Relaxed structures: Fm-3m SrF2(110) on Pnma PbBi2S4(001)

2 cells of SrF2(110) on 1 of PbBi2S4(001), with [1-10] along [010]; the film is strained by +1.8% and +0.0% in the plane and −0.7% along its normal. The learned potential PET-MAD placed the film on the substrate, for up to three pairs of terminations. DFT then relaxed up to 6 Å on each side of the interface, with the rest of the substrate held and the rest of the film rigid, and the same atoms of each slab alone.

The interface (16 Bi, 36 F, 8 Pb, 32 S and 18 Sr atoms), relaxed in r2SCAN+rVV10:
110
Lattice="4.0817 0 0 0 11.7526 0 0 0 60.48" pbc="T T F"
S 1.02 11.451 7.041
S 3.063 3.12 7.293
Pb 1.024 8.902 8.245
Bi 3.062 0.795 8.441
Bi 1.026 4.331 8.802
S 3.059 6.433 8.754
S 3.061 9.724 10.001
S 1.018 1.959 10.373
Bi 3.064 6.978 11.413
S 1.022 5.214 11.517
Bi 1.02 10.943 11.832
Pb 3.061 2.912 12.379
S 1.02 8.674 13.072
S 3.061 0.205 13.264
S 3.061 6.081 14.331
S 1.02 2.798 14.522
Pb 3.061 8.789 15.215
Bi 1.02 5.085 15.849
Bi 3.061 1.201 16.013
S 1.02 11.126 16.101
S 1.02 7.811 17.25
S 3.061 3.942 17.608
S 3.061 0.627 18.756
Bi 1.02 10.552 18.845
Bi 3.061 6.668 19.009
Pb 1.02 2.964 19.642
S 3.061 8.954 20.335
S 1.02 5.671 20.527
S 1.02 11.547 21.594
S 3.061 3.078 21.785
Pb 1.02 8.84 22.478
Bi 3.061 0.791 23.112
Bi 1.02 4.675 23.276
S 3.061 6.503 23.364
S 3.061 9.818 24.513
S 1.02 1.934 24.871
S 1.02 5.25 26.019
Bi 3.061 7.077 26.108
Bi 1.02 10.961 26.272
Pb 3.061 2.912 26.905
S 1.02 8.674 27.598
S 3.061 0.205 27.79
S 3.061 6.081 28.857
S 1.02 2.798 29.048
Pb 3.061 8.789 29.741
Bi 1.022 4.968 30.434
Bi 3.063 1.277 30.51
S 1.023 11.312 31.045
S 1.018 7.942 31.745
S 3.06 3.671 31.978
Bi 3.063 6.402 33.361
Bi 1.023 9.977 33.581
S 3.081 0.404 34.34
S 1.017 5.372 34.692
S 3.068 8.628 34.848
Pb 1.041 2.187 35.014
F 1.042 0.943 37.057
F 1.054 3.705 37.176
Sr 3.089 5.384 37.336
F 1.042 9.874 37.338
Sr 3.083 11.11 37.292
F 1.049 6.598 37.56
F 3.087 0.908 39.194
Sr 1.047 2.384 39.233
F 3.089 3.854 39.242
F 3.088 6.822 39.349
Sr 1.046 8.273 39.267
F 3.086 9.734 39.312
F 1.046 0.925 41.263
F 1.047 3.844 41.266
Sr 3.088 5.336 41.303
F 1.047 6.786 41.322
F 1.046 9.762 41.314
Sr 3.087 11.203 41.302
F 3.087 0.929 43.314
Sr 1.046 2.393 43.314
F 3.087 3.857 43.314
F 3.087 6.805 43.314
Sr 1.046 8.269 43.314
F 3.087 9.733 43.314
F 1.046 0.919 45.341
F 1.046 3.867 45.342
Sr 3.087 5.331 45.341
F 1.046 6.795 45.341
F 1.046 9.743 45.342
Sr 3.087 11.207 45.341
F 3.087 0.929 47.369
Sr 1.046 2.393 47.369
F 3.087 3.857 47.369
F 3.087 6.805 47.369
Sr 1.046 8.269 47.369
F 3.087 9.733 47.369
F 1.047 0.921 49.409
F 1.047 3.862 49.409
Sr 3.087 5.331 49.373
F 1.047 6.798 49.409
F 1.047 9.739 49.409
Sr 3.087 11.207 49.373
F 3.087 0.933 51.396
F 3.087 3.853 51.397
F 3.087 6.809 51.396
F 3.087 9.729 51.397
Sr 1.045 2.393 51.493
Sr 1.045 8.27 51.493
Sr 3.088 5.331 53.285
Sr 3.088 11.207 53.285
F 1.048 0.818 53.422
F 1.048 3.966 53.427
F 1.048 6.695 53.422
F 1.048 9.843 53.427

The strained slab of Fm-3m SrF2(110) alone (36 F and 18 Sr atoms), relaxed in r2SCAN+rVV10:
54
Lattice="4.0817 0 0 0 11.7526 0 0 0 30.24" pbc="T T F"
F 1.046 0.819 7.041
F 1.046 3.966 7.034
F 1.046 6.697 7.039
F 1.046 9.844 7.037
Sr 3.087 5.332 7.177
Sr 3.086 11.207 7.177
Sr 1.044 2.394 8.965
Sr 1.043 8.27 8.968
F 3.086 0.934 9.065
F 3.086 3.853 9.064
F 3.085 6.81 9.066
F 3.085 9.729 9.064
F 1.044 0.922 11.055
F 1.045 3.863 11.055
Sr 3.085 5.33 11.089
F 1.045 6.798 11.054
F 1.045 9.739 11.055
Sr 3.084 11.208 11.09
F 3.085 0.929 13.093
Sr 1.044 2.393 13.093
F 3.085 3.857 13.093
F 3.085 6.805 13.093
Sr 1.044 8.269 13.093
F 3.085 9.733 13.093
F 1.044 0.919 15.12
F 1.044 3.867 15.12
Sr 3.085 5.331 15.12
F 1.044 6.795 15.12
F 1.044 9.743 15.12
Sr 3.085 11.207 15.12
F 3.085 0.929 17.147
Sr 1.044 2.393 17.147
F 3.085 3.857 17.147
F 3.085 6.805 17.147
Sr 1.044 8.269 17.147
F 3.085 9.733 17.147
F 1.045 0.921 19.187
F 1.045 3.862 19.188
Sr 3.085 5.331 19.151
F 1.045 6.798 19.187
F 1.045 9.739 19.188
Sr 3.085 11.207 19.151
F 3.085 0.933 21.175
F 3.085 3.853 21.176
F 3.085 6.809 21.175
F 3.085 9.729 21.176
Sr 1.043 2.393 21.272
Sr 1.043 8.27 21.272
Sr 3.086 5.331 23.064
Sr 3.086 11.207 23.064
F 1.046 0.818 23.2
F 1.047 3.966 23.206
F 1.046 6.695 23.2
F 1.047 9.842 23.206
